Relaxed structures from a DFT study of the CsCl-type NiAl(110) / 11 atomic planes of Ta-terminated rock-salt TaN(111) / CsCl-type NiAl(110) junction

They can include metastable forms and reference structures, such as a clean host or a free molecule. Learned potentials proposed many of the starting structures, and made any amorphous part.

The stack (Al79N55Ni79Ta66), relaxed in r2SCAN under constraints:
279
Lattice="8.1417 0 0 0.1958 11.368 0 0 0 47" pbc="T T F"
Ni 2.035 0 6.5
Ni 6.106 0 6.5
Al 0.024 1.421 6.5
Al 4.095 1.421 6.5
Ni 2.084 2.842 6.5
Ni 6.155 2.842 6.5
Al 0.073 4.263 6.5
Al 4.144 4.263 6.5
Ni 2.133 5.684 6.5
Ni 6.204 5.684 6.5
Al 0.122 7.105 6.5
Al 4.193 7.105 6.5
Ni 2.182 8.526 6.5
Ni 6.253 8.526 6.5
Al 0.171 9.947 6.5
Al 4.242 9.947 6.5
Ni 0 0 8.53
Ni 4.071 0 8.53
Al 2.06 1.421 8.53
Al 6.131 1.421 8.53
Ni 0.049 2.842 8.53
Ni 4.12 2.842 8.53
Al 2.109 4.263 8.53
Al 6.18 4.263 8.53
Ni 0.098 5.684 8.53
Ni 4.169 5.684 8.53
Al 2.158 7.105 8.53
Al 6.229 7.105 8.53
Ni 0.147 8.526 8.53
Ni 4.218 8.526 8.53
Al 2.207 9.947 8.53
Al 6.278 9.947 8.53
Ni 6.102 0.014 10.512
Al 0.037 1.436 10.54
Al 4.087 1.463 10.534
Ni 6.174 2.9 10.517
Ni 6.25 8.466 10.512
Al 0.181 9.914 10.526
Al 4.233 9.946 10.525
Ni 2.029 0.008 10.595
Ni 2.071 2.866 10.596
Al 0.085 4.277 10.585
Al 4.141 4.267 10.586
Ni 2.139 5.675 10.568
Ni 6.205 5.67 10.585
Al 0.131 7.083 10.578
Al 4.192 7.076 10.562
Ni 2.207 8.5 10.578
Al 6.265 9.859 12.447
Ni 4.093 0.06 12.481
Al 6.153 1.524 12.468
Ni 4.217 8.518 12.53
Ni 8.305 11.321 12.482
Ni 0.086 2.844 12.61
Ni 4.115 2.874 12.638
Ni 4.171 5.675 12.645
Al 6.217 7.083 12.641
Ni 0.152 8.49 12.586
Al 2.193 9.948 12.613
Al 2.078 1.395 12.651
Al 2.127 4.265 12.69
Al 6.192 4.271 12.67
Ni 8.235 5.674 12.658
Al 2.139 7.113 12.651
Ni 6.121 0.006 14.184
Al 4.295 10.106 14.445
Al 0.042 1.189 14.533
Al 4.276 1.459 14.643
Al 4.074 7.273 14.593
Al 8.13 9.88 14.586
Ni 6.356 2.784 14.68
Al 0.248 4.162 14.657
Al 4.092 4.292 14.7
Al 8.18 7.108 14.684
Ni 6.08 8.572 14.655
Ni 6.163 5.664 14.802
Ni 2.141 5.876 14.822
Ni 2.097 8.681 14.794
Ni 2.27 11.254 14.809
Ni 2.111 2.523 14.864
Ta 5.938 0.029 16.657
Ta 8.137 2.294 16.92
Ta 2.255 4.217 16.875
Ta 3.897 9.217 16.896
Ta 3.021 1.03 17.02
Ta 5.289 3.19 16.967
Ta 7.58 5.283 16.982
Ta 4.619 6.176 16.962
Ta 1.692 7.26 16.979
Ta 6.955 8.271 16.97
Ta 1.059 10.347 17.006
N 3.485 2.852 18.029
N 1.143 0.846 18.054
N 7.313 10.152 18.054
N 6.49 1.599 18.167
N 5.826 4.912 18.215
N 5.133 7.979 18.159
N 4.527 10.981 18.186
N 0.732 3.833 18.314
N 2.915 5.852 18.254
N 2.252 8.886 18.312
N 8.145 6.851 18.359
Ta 7.007 3.443 19.272
Ta 2.65 10.753 19.327
Ta 4.682 1.474 19.413
Ta 0.347 8.698 19.388
Ta 7.804 0.291 19.505
Ta 1.986 2.268 19.455
Ta 4.111 4.354 19.468
Ta 6.254 6.649 19.462
Ta 5.811 9.612 19.499
Ta 3.542 7.519 19.619
Ta 1.336 5.509 19.671
N 0.117 2.172 20.517
N 5.912 0.097 20.59
N 3.891 9.426 20.603
N 7.576 5.154 20.663
N 1.615 7.4 20.667
N 3.121 0.807 20.806
N 5.459 3.035 20.773
N 2.355 4.004 20.759
N 4.764 5.94 20.848
N 1.083 10.181 20.815
N 7.004 8.075 20.874
Ta 1.213 0.687 21.898
Ta 3.585 2.653 21.863
Ta 2.867 5.807 21.942
Ta 5.064 7.861 21.913
Ta 7.277 9.96 21.918
Ta 6.746 1.581 21.971
Ta 0.569 3.687 22.035
Ta 0.14 6.748 22.135
Ta 2.374 8.854 22.098
Ta 4.589 10.89 22.087
Ta 6.075 4.649 22.163
N 4.873 1.396 23.079
N 4.146 4.389 23.17
N 6.363 6.558 23.179
N 0.444 8.644 23.158
N 2.668 10.733 23.162
N 1.902 2.263 23.296
N 7.816 0.128 23.371
N 7.088 3.134 23.446
N 1.376 5.158 23.418
N 3.572 7.265 23.404
N 5.784 9.342 23.392
Ta 7.599 4.997 24.435
Ta 1.631 7.052 24.434
Ta 3.857 9.165 24.413
Ta 6.077 11.25 24.408
Ta 3.283 0.874 24.516
Ta 5.222 2.923 24.582
Ta 4.85 5.948 24.64
Ta 7.081 8.048 24.639
Ta 1.118 10.11 24.62
Ta 0.172 1.847 24.679
Ta 2.647 3.849 24.652
N 1.478 0.552 25.725
N 5.155 7.848 25.709
N 7.36 9.962 25.75
N 6.48 1.494 25.807
N 0.742 3.641 25.768
N 2.917 5.722 25.755
N 6.087 4.423 25.925
N 0.115 6.479 25.921
N 2.383 8.524 25.867
N 4.55 10.768 25.907
N 3.649 2.362 26.053
Ta 0.463 8.4 26.901
Ta 2.634 10.42 26.895
Ta 4.18 4.25 26.967
Ta 6.316 6.293 26.984
Ta 7.869 0.215 27.067
Ta 1.79 2.146 27.181
Ta 7.267 3.046 27.151
Ta 1.334 5.145 27.233
Ta 3.636 7.22 27.155
Ta 5.814 9.316 27.158
Ta 4.923 1.106 27.31
N 1.749 7.022 28.227
N 3.924 9.071 28.186
N 3.131 0.719 28.329
N 7.621 4.919 28.313
N 7.019 7.9 28.319
N 1.058 10.019 28.301
N 5.428 2.91 28.437
N 2.62 3.733 28.395
N 4.844 5.706 28.427
N 6.348 11.098 28.383
N 0.06 1.76 28.629
Ta 1.415 0.397 29.521
Ta 2.967 5.568 29.522
Ta 5.225 7.558 29.519
Ta 7.458 9.691 29.522
Ta 0.758 3.565 29.615
Ta 8.223 6.677 29.568
Ta 2.338 8.628 29.594
Ta 4.524 10.612 29.562
Ta 3.649 2.431 29.728
Ta 6.463 1.381 29.836
Ta 6.033 4.501 29.842
Ni 2.225 6.929 31.65
Ni 2.384 10.364 31.618
Ni 1.926 1.683 31.706
Ni 2.481 4.164 31.697
Ni 6.469 7.164 31.693
Ni 6.212 10.103 31.71
Al 8.083 0.088 31.822
Ni 4.984 3.125 31.782
Al 4.424 5.684 31.845
Al 0.393 8.576 31.775
Al 4.184 8.675 31.79
Al 4.233 0.585 31.864
Al 7.702 2.833 31.913
Al 0.272 5.444 31.884
Al 2.275 8.624 33.744
Ni 4.328 10.135 33.742
Al 2.092 0.135 33.776
Al 6.172 0.123 33.834
Al 2.153 2.937 33.815
Al 2.242 5.741 33.793
Al 6.307 5.738 33.806
Ni 0.207 7.14 33.766
Ni 4.307 7.181 33.77
Al 6.335 8.621 33.752
Ni 0.231 10.049 33.792
Ni 0.094 1.538 33.905
Ni 0.137 4.28 33.943
Ni 4.206 4.325 33.898
Ni 4.13 1.572 33.971
Al 6.161 2.924 33.962
Ni 2.136 1.502 35.849
Ni 2.17 4.367 35.848
Al 4.239 5.797 35.847
Ni 2.225 7.211 35.837
Ni 6.308 7.22 35.84
Al 0.226 8.614 35.817
Al 4.288 8.624 35.805
Ni 2.286 10.025 35.825
Al 0.079 0.067 35.861
Al 4.14 0.076 35.865
Ni 6.214 1.476 35.899
Al 0.115 2.92 35.918
Al 4.189 2.952 35.925
Ni 6.248 4.394 35.892
Al 0.176 5.793 35.862
Ni 6.344 10.014 35.852
Al 2.11 0.092 37.886
Al 6.181 0.092 37.886
Ni 0.099 1.513 37.886
Ni 4.17 1.513 37.886
Al 2.159 2.934 37.886
Al 6.23 2.934 37.886
Ni 0.148 4.355 37.886
Ni 4.219 4.355 37.886
Al 2.208 5.776 37.886
Al 6.279 5.776 37.886
Ni 0.197 7.197 37.886
Ni 4.268 7.197 37.886
Al 2.257 8.618 37.886
Al 6.328 8.618 37.886
Ni 0.246 10.039 37.886
Ni 4.317 10.039 37.886
Al 0.074 0.092 39.916
Al 4.145 0.092 39.916
Ni 2.134 1.513 39.916
Ni 6.205 1.513 39.916
Al 0.123 2.934 39.916
Al 4.194 2.934 39.916
Ni 2.183 4.355 39.916
Ni 6.254 4.355 39.916
Al 0.172 5.776 39.916
Al 4.243 5.776 39.916
Ni 2.232 7.197 39.916
Ni 6.303 7.197 39.916
Al 0.221 8.618 39.916
Al 4.292 8.618 39.916
Ni 2.281 10.039 39.916
Ni 6.352 10.039 39.916

The stack (Al78N55Ni78Ta66), relaxed in r2SCAN under constraints:
277
Lattice="8.1417 0 0 0.1958 11.368 0 0 0 47" pbc="T T F"
Al 3.741 1.347 6.5
Al 7.812 1.347 6.5
Ni 1.73 2.768 6.5
Ni 5.801 2.768 6.5
Al 3.79 4.189 6.5
Al 7.861 4.189 6.5
Ni 1.779 5.61 6.5
Ni 5.85 5.61 6.5
Al 3.839 7.031 6.5
Al 7.909 7.031 6.5
Ni 1.828 8.452 6.5
Ni 5.899 8.452 6.5
Al 3.888 9.873 6.5
Al 7.958 9.873 6.5
Ni 1.877 11.294 6.5
Ni 5.947 11.294 6.5
Al 1.705 1.347 8.53
Al 5.776 1.347 8.53
Ni 3.765 2.768 8.53
Ni 7.836 2.768 8.53
Al 1.754 4.189 8.53
Al 5.825 4.189 8.53
Ni 3.814 5.61 8.53
Ni 7.885 5.61 8.53
Al 1.803 7.031 8.53
Al 5.874 7.031 8.53
Ni 3.863 8.452 8.53
Ni 7.934 8.452 8.53
Al 1.852 9.873 8.53
Al 5.923 9.873 8.53
Ni 3.912 11.294 8.53
Ni 7.983 11.294 8.53
Al 3.838 7.012 10.55
Ni 5.91 8.418 10.52
Al 3.888 9.891 10.487
Al 7.955 9.853 10.497
Ni 5.948 11.329 10.522
Al 3.739 1.37 10.559
Al 7.817 1.366 10.556
Ni 1.724 2.79 10.583
Ni 5.812 2.795 10.577
Al 3.788 4.2 10.611
Al 7.868 4.191 10.605
Ni 1.784 5.597 10.596
Ni 5.845 5.588 10.562
Al 7.92 7.008 10.559
Ni 1.839 8.438 10.565
Ni 1.865 11.303 10.565
Ni 3.842 8.51 12.435
Ni 7.946 8.479 12.52
Al 5.861 9.866 12.467
Ni 7.981 11.205 12.47
Ni 3.893 11.27 12.5
Al 1.729 1.311 12.608
Al 5.8 1.303 12.598
Ni 3.802 2.752 12.629
Ni 7.879 5.637 12.646
Al 1.803 7.079 12.649
Al 5.887 7.063 12.581
Al 1.862 9.869 12.603
Ni 7.843 2.721 12.658
Al 1.773 4.205 12.69
Al 5.836 4.198 12.663
Ni 3.842 5.719 12.683
Al 7.861 1.008 14.519
Al 7.43 9.76 14.518
Al 3.888 1.259 14.552
Al 3.701 4.224 14.602
Al 7.814 7.054 14.621
Al 4.01 7.576 14.558
Ni 4.64 10.101 14.619
Ni 1.659 2.487 14.731
Ni 5.943 2.707 14.695
Al 8 4.177 14.656
Ni 5.738 5.681 14.709
Ni 1.711 8.626 14.726
Ni 2.104 11.122 14.706
Ni 1.938 5.981 14.821
Ta 5.553 0.098 16.549
Ta 6.262 8.364 16.637
Ta 3.331 9.401 16.691
Ta 7.721 2.272 16.822
Ta 1.87 4.211 16.771
Ta 4.104 6.187 16.817
Ta 0.424 10.531 16.814
Ta 2.449 1.175 16.874
Ta 4.733 3.143 16.888
Ta 7.02 5.324 16.937
Ta 1.106 7.366 16.962
N 5.105 9.781 17.896
N 4.326 1.294 17.952
N 2.945 7.625 17.992
N 2.284 10.73 18.007
N 7.052 0.535 18.095
N 6.534 3.501 18.054
N 0.679 5.493 18.063
N 5.708 6.857 18.124
N 7.959 8.848 18.06
N 1.264 2.617 18.152
N 3.439 4.652 18.198
Ta 0.765 0.747 19.099
Ta 5.347 4.971 19.19
Ta 7.6 7.033 19.217
Ta 3.139 2.807 19.294
Ta 1.747 9.051 19.269
Ta 3.985 11.072 19.321
Ta 5.79 1.963 19.395
Ta 2.193 6.064 19.445
Ta 4.454 8.186 19.386
Ta 6.66 10.152 19.371
Ta 8.144 3.978 19.483
N 7.719 2.075 20.375
N 1.91 4.177 20.507
N 4.103 6.299 20.497
N 6.34 8.31 20.505
N 0.411 10.479 20.478
N 5.484 0.209 20.649
N 2.391 1.21 20.589
N 4.671 3.511 20.659
N 6.913 5.497 20.663
N 0.977 7.601 20.703
N 3.189 9.69 20.772
Ta 4.259 1.617 21.722
Ta 6.55 3.571 21.775
Ta 0.693 5.715 21.778
Ta 2.925 7.809 21.775
Ta 5.139 9.802 21.793
Ta 7.251 0.597 21.894
Ta 1.062 2.664 21.858
Ta 7.854 8.941 21.945
Ta 3.416 4.777 21.981
Ta 5.628 6.829 21.961
Ta 1.922 11.022 21.995
N 2.944 2.885 22.937
N 5.343 4.932 23.012
N 7.542 7.045 23.022
N 3.846 11.254 23.026
N 1.61 9.121 23.056
N 5.908 2.018 23.186
N 8.125 4.144 23.221
N 2.203 6.328 23.242
N 0.701 1.142 23.34
N 4.43 8.383 23.275
N 6.633 10.471 23.265
Ta 1.915 4.417 24.263
Ta 4.127 6.484 24.279
Ta 6.374 8.591 24.312
Ta 0.408 10.644 24.305
Ta 2.583 1.351 24.44
Ta 4.522 3.418 24.38
Ta 5.15 0.425 24.503
Ta 6.867 5.543 24.472
Ta 0.908 7.612 24.497
Ta 3.156 9.707 24.501
Ta 7.638 2.446 24.572
N 7.051 0.651 25.648
N 6.317 3.734 25.601
N 0.626 5.694 25.609
N 2.842 7.808 25.567
N 5.088 9.933 25.626
N 1.34 2.792 25.654
N 5.612 7.124 25.732
N 3.442 4.882 25.776
N 7.884 9.176 25.792
N 1.91 11.225 25.787
N 4.157 1.919 25.905
Ta 3.617 0.027 26.824
Ta 5.36 5.237 26.757
Ta 7.536 7.256 26.767
Ta 8.084 4.061 26.923
Ta 1.678 9.356 26.851
Ta 0.554 1.25 27.013
Ta 2.179 6.339 27.007
Ta 4.362 8.434 27.013
Ta 5.997 2.131 27.056
Ta 6.672 10.505 27.107
Ta 2.868 3.173 27.165
N 4.068 6.584 28.05
N 6.248 8.627 28.091
N 4.662 3.569 28.189
N 1.655 4.554 28.242
N 6.949 5.621 28.157
N 0.982 7.744 28.186
N 0.381 10.734 28.177
N 5.172 0.541 28.258
N 2.376 1.365 28.304
N 3.153 9.943 28.293
N 7.739 2.517 28.49
Ta 6.388 3.883 29.378
Ta 3.478 5.039 29.429
Ta 0.546 5.957 29.39
Ta 2.78 8.085 29.381
Ta 7.919 8.963 29.43
Ta 5.03 10.074 29.382
Ta 7.041 0.712 29.475
Ta 5.665 7.015 29.455
Ta 4.15 1.854 29.588
Ta 1.337 2.897 29.693
Ta 1.96 11.139 29.708
Ni 5.614 5.281 31.482
Ni 5.775 8.716 31.512
Ni 5.317 0.111 31.556
Ni 2.823 1.149 31.642
Ni 5.87 2.594 31.564
Ni 1.785 5.54 31.576
Al 7.604 7.068 31.64
Ni 1.531 8.478 31.556
Al 3.566 3.693 31.727
Al 7.859 4.186 31.682
Al 3.815 6.97 31.654
Al 3.574 9.956 31.708
Al 7.726 10.202 31.745
Al 0.1 1.445 31.772
Al 5.711 4.139 33.638
Ni 3.67 5.508 33.605
Al 1.663 7.023 33.615
Al 5.724 7.019 33.608
Ni 3.692 8.461 33.634
Ni 7.792 8.504 33.629
Al 5.651 1.337 33.674
Al 1.63 4.152 33.697
Ni 7.766 5.594 33.654
Al 1.691 9.905 33.667
Al 5.757 9.903 33.655
Al 1.642 1.351 33.822
Ni 3.673 2.702 33.832
Ni 7.708 2.737 33.765
Ni 3.793 11.317 33.76
Ni 7.864 11.363 33.806
Ni 5.667 2.772 35.71
Al 3.663 4.198 35.727
Al 7.723 4.207 35.723
Ni 1.655 5.629 35.715
Ni 5.712 5.618 35.688
Al 3.71 7.019 35.668
Al 7.773 7.029 35.679
Ni 1.69 8.423 35.702
Ni 5.774 8.432 35.699
Al 3.76 9.846 35.709
Al 7.823 9.85 35.725
Ni 5.829 11.276 35.709
Al 3.614 1.323 35.787
Al 7.688 1.355 35.78
Ni 1.589 2.798 35.76
Ni 1.751 11.249 35.754
Al 1.573 1.341 37.747
Al 5.644 1.341 37.747
Ni 3.633 2.762 37.747
Ni 7.704 2.762 37.747
Al 1.622 4.183 37.747
Al 5.693 4.183 37.747
Ni 3.682 5.604 37.747
Ni 7.753 5.604 37.747
Al 1.671 7.025 37.747
Al 5.742 7.025 37.747
Ni 3.731 8.446 37.747
Ni 7.802 8.446 37.747
Al 1.72 9.867 37.747
Al 5.791 9.867 37.747
Ni 3.78 11.288 37.747
Ni 7.851 11.288 37.747
Al 3.608 1.341 39.778
Al 7.679 1.341 39.778
Ni 1.597 2.762 39.778
Ni 5.668 2.762 39.778
Al 3.657 4.183 39.778
Al 7.728 4.183 39.778
Ni 1.646 5.604 39.778
Ni 5.717 5.604 39.778
Al 3.706 7.025 39.778
Al 7.777 7.025 39.778
Ni 1.695 8.446 39.778
Ni 5.766 8.446 39.778
Al 3.755 9.867 39.778
Al 7.826 9.867 39.778
Ni 1.744 11.288 39.778
Ni 5.815 11.288 39.778

The stack (Al79N55Ni79Ta66), relaxed in r2SCAN under constraints:
279
Lattice="8.1417 0 0 0.1958 11.368 0 0 0 47" pbc="T T F"
Ni 2.035 0 6.5
Ni 6.106 0 6.5
Al 0.024 1.421 6.5
Al 4.095 1.421 6.5
Ni 2.084 2.842 6.5
Ni 6.155 2.842 6.5
Al 0.073 4.263 6.5
Al 4.144 4.263 6.5
Ni 2.133 5.684 6.5
Ni 6.204 5.684 6.5
Al 0.122 7.105 6.5
Al 4.193 7.105 6.5
Ni 2.182 8.526 6.5
Ni 6.253 8.526 6.5
Al 0.171 9.947 6.5
Al 4.242 9.947 6.5
Ni 0 0 8.53
Ni 4.071 0 8.53
Al 2.06 1.421 8.53
Al 6.131 1.421 8.53
Ni 0.049 2.842 8.53
Ni 4.12 2.842 8.53
Al 2.109 4.263 8.53
Al 6.18 4.263 8.53
Ni 0.098 5.684 8.53
Ni 4.169 5.684 8.53
Al 2.158 7.105 8.53
Al 6.229 7.105 8.53
Ni 0.147 8.526 8.53
Ni 4.218 8.526 8.53
Al 2.207 9.947 8.53
Al 6.278 9.947 8.53
Al 0.025 1.392 10.503
Al 4.098 1.424 10.526
Al 0.076 4.263 10.526
Al 4.144 4.287 10.523
Ni 6.202 5.71 10.541
Ni 2.176 8.523 10.547
Ni 2.055 0.01 10.596
Ni 2.095 2.82 10.576
Ni 6.149 2.816 10.563
Ni 2.112 5.701 10.559
Al 4.192 7.123 10.568
Al 8.261 7.108 10.586
Ni 6.255 8.534 10.581
Al 4.237 9.944 10.559
Al 8.311 9.937 10.552
Ni 6.287 11.364 10.583
Ni 0.103 2.775 12.424
Ni 4.09 0.07 12.531
Ni 4.11 2.867 12.48
Al 6.212 4.244 12.527
Ni 8.313 11.355 12.494
Al 2.133 4.266 12.581
Ni 0.116 5.606 12.595
Ni 4.193 5.693 12.558
Al 2.18 7.101 12.611
Al 6.259 7.097 12.626
Ni 4.24 8.56 12.609
Ni 8.271 8.555 12.628
Al 2.174 9.945 12.594
Al 6.21 1.459 12.708
Al 6.261 9.967 12.651
Al 1.994 1.373 12.78
Al 4.152 1.665 14.469
Al 8.099 3.814 14.484
Al 4.406 4.329 14.523
Al 0.26 7.002 14.563
Al 4.263 7.158 14.599
Al 8.311 10.09 14.618
Al 3.955 10.196 14.56
Ni 5.843 0.003 14.709
Ni 8.063 1.323 14.68
Ni 2.182 3.002 14.706
Ni 2.246 5.614 14.702
Ni 6.472 5.585 14.65
Ni 2.145 8.522 14.715
Ni 6.304 8.533 14.722
Ta 6.327 2.958 16.583
Ta 1.058 2.018 16.819
Ta 0.412 5.125 16.788
Ta 2.03 10.172 16.766
Ta 4.109 0.722 16.884
Ta 3.263 4.023 16.916
Ta 5.525 6.096 16.879
Ta 2.652 7.114 16.868
Ta 7.85 8.222 16.888
Ta 4.899 9.114 16.852
Ta 7.229 11.279 16.912
N 2.946 2.189 17.93
N 5.159 4.226 17.938
N 7.309 6.39 18.038
N 0.682 0.147 18.06
N 5.698 1.474 18.058
N 7.894 3.477 18.075
N 1.494 8.509 18.065
N 6.658 9.538 18.077
N 2.021 5.524 18.186
N 4.318 7.582 18.247
N 3.604 10.536 18.206
Ta 7.534 1.632 19.14
Ta 1.651 3.667 19.228
Ta 5.473 10.955 19.192
Ta 3.918 5.727 19.254
Ta 6.223 7.823 19.349
Ta 2.224 0.78 19.381
Ta 4.433 2.782 19.412
Ta 6.598 4.825 19.421
Ta 0.761 6.912 19.444
Ta 0.293 9.817 19.375
Ta 2.986 8.935 19.562
N 4.084 0.887 20.432
N 6.959 0.003 20.543
N 6.342 2.919 20.475
N 0.392 5.004 20.45
N 2.675 7.023 20.504
N 4.897 9.27 20.546
N 0.929 2.106 20.672
N 3.162 4.282 20.689
N 5.428 6.342 20.729
N 1.861 10.514 20.747
N 7.633 8.463 20.842
Ta 2.889 2.378 21.718
Ta 5.082 4.441 21.817
Ta 7.35 6.554 21.83
Ta 1.433 8.615 21.841
Ta 5.61 1.348 21.902
Ta 3.757 10.714 21.906
Ta 7.821 3.604 21.956
Ta 1.912 5.608 21.968
Ta 4.138 7.684 21.993
Ta 6.416 9.824 22.027
Ta 0.337 0.414 22.084
N 1.624 3.683 22.883
N 3.82 5.789 23.028
N 6.047 7.911 23.037
N 2.182 0.798 23.109
N 0.188 9.917 23.088
N 7.342 1.847 23.179
N 4.368 2.875 23.239
N 6.554 5.139 23.256
N 0.698 7.147 23.308
N 2.929 9.264 23.316
N 5.123 11.361 23.461
Ta 6.205 3.278 24.27
Ta 0.325 5.228 24.323
Ta 6.87 0.086 24.403
Ta 0.948 2.326 24.439
Ta 2.982 4.348 24.433
Ta 2.604 7.367 24.359
Ta 4.832 9.44 24.387
Ta 5.315 6.445 24.5
Ta 7.536 8.501 24.521
Ta 1.656 10.609 24.538
Ta 3.653 1.298 24.634
N 7.257 6.583 25.493
N 4.876 4.543 25.606
N 1.317 8.717 25.613
N 5.612 1.577 25.671
N 3.578 10.774 25.666
N 7.744 3.684 25.797
N 1.849 5.773 25.8
N 4.06 8.037 25.844
N 0.213 0.762 25.873
N 2.475 2.802 25.911
N 6.35 10.049 25.898
Ta 3.756 6.128 26.781
Ta 2.112 0.909 26.947
Ta 5.972 8.144 26.905
Ta 4.333 2.903 26.982
Ta 6.451 5.239 26.968
Ta 0.506 7.252 26.982
Ta 8.276 10.234 26.951
Ta 4.903 0.008 27.129
Ta 2.818 9.327 27.101
Ta 7.149 2.054 27.187
Ta 1.272 4.083 27.182
N 3.131 4.502 28.142
N 2.415 7.481 28.099
N 8.233 5.537 28.248
N 4.72 9.511 28.161
N 6.793 0.192 28.268
N 0.845 2.201 28.298
N 5.886 3.581 28.287
N 5.262 6.556 28.277
N 7.591 8.634 28.322
N 3.55 1.491 28.43
N 1.602 10.799 28.421
Ta 5.46 1.709 29.398
Ta 7.68 3.795 29.433
Ta 3.498 11.003 29.432
Ta 2.422 2.966 29.528
Ta 1.844 5.944 29.488
Ta 7.034 6.807 29.478
Ta 4.096 7.913 29.498
Ta 1.236 8.93 29.514
Ta 4.681 4.87 29.571
Ta 6.332 9.897 29.559
Ta 0.209 0.685 29.782
Ni 4.503 0.591 31.632
Ni 4.566 3.223 31.568
Ni 4.608 6.543 31.65
Ni 0.649 3.494 31.746
Al 6.564 4.972 31.729
Ni 0.461 6.401 31.661
Ni 4.554 9.372 31.666
Al 6.718 2.148 31.799
Al 2.696 4.858 31.806
Al 2.496 7.798 31.79
Al 6.539 7.966 31.846
Ni 0.392 9.302 31.815
Al 2.487 1.915 31.947
Al 2.451 10.587 31.873
Al 6.727 10.808 32.008
Ni 0.428 0.705 32.257
Al 4.533 2.1 33.798
Ni 6.576 3.571 33.802
Al 0.506 4.975 33.775
Al 4.588 4.963 33.761
Ni 2.552 6.373 33.809
Ni 6.63 6.374 33.791
Al 0.53 7.791 33.816
Al 4.598 7.811 33.802
Al 4.644 10.653 33.839
Ni 2.532 3.553 33.856
Ni 2.609 9.192 33.872
Ni 6.667 9.223 33.916
Ni 2.422 0.656 33.969
Ni 6.548 0.762 33.973
Al 0.465 2.224 33.977
Al 0.577 10.57 34.01
Ni 0.417 0.716 35.943
Ni 4.484 0.711 35.855
Al 2.492 2.137 35.913
Al 6.543 2.165 35.916
Ni 0.487 3.599 35.932
Ni 4.529 3.566 35.854
Al 2.542 4.978 35.874
Al 6.597 4.968 35.86
Ni 0.52 6.369 35.866
Ni 4.597 6.375 35.886
Al 2.588 7.784 35.877
Al 6.648 7.775 35.885
Ni 0.564 9.167 35.94
Ni 4.664 9.2 35.872
Al 2.638 10.615 35.927
Al 6.689 10.647 35.927
Ni 2.457 0.699 37.921
Ni 6.528 0.699 37.921
Al 0.446 2.12 37.921
Al 4.517 2.12 37.921
Ni 2.506 3.541 37.921
Ni 6.577 3.541 37.921
Al 0.495 4.962 37.921
Al 4.566 4.962 37.921
Ni 2.555 6.383 37.921
Ni 6.626 6.383 37.921
Al 0.544 7.804 37.921
Al 4.615 7.804 37.921
Ni 2.604 9.225 37.921
Ni 6.675 9.225 37.921
Al 0.593 10.646 37.921
Al 4.664 10.646 37.921
Ni 0.422 0.699 39.951
Ni 4.493 0.699 39.951
Al 2.482 2.12 39.951
Al 6.553 2.12 39.951
Ni 0.471 3.541 39.951
Ni 4.542 3.541 39.951
Al 2.531 4.962 39.951
Al 6.601 4.962 39.951
Ni 0.52 6.383 39.951
Ni 4.591 6.383 39.951
Al 2.58 7.804 39.951
Al 6.65 7.804 39.951
Ni 0.569 9.225 39.951
Ni 4.64 9.225 39.951
Al 2.629 10.646 39.951
Al 6.699 10.646 39.951
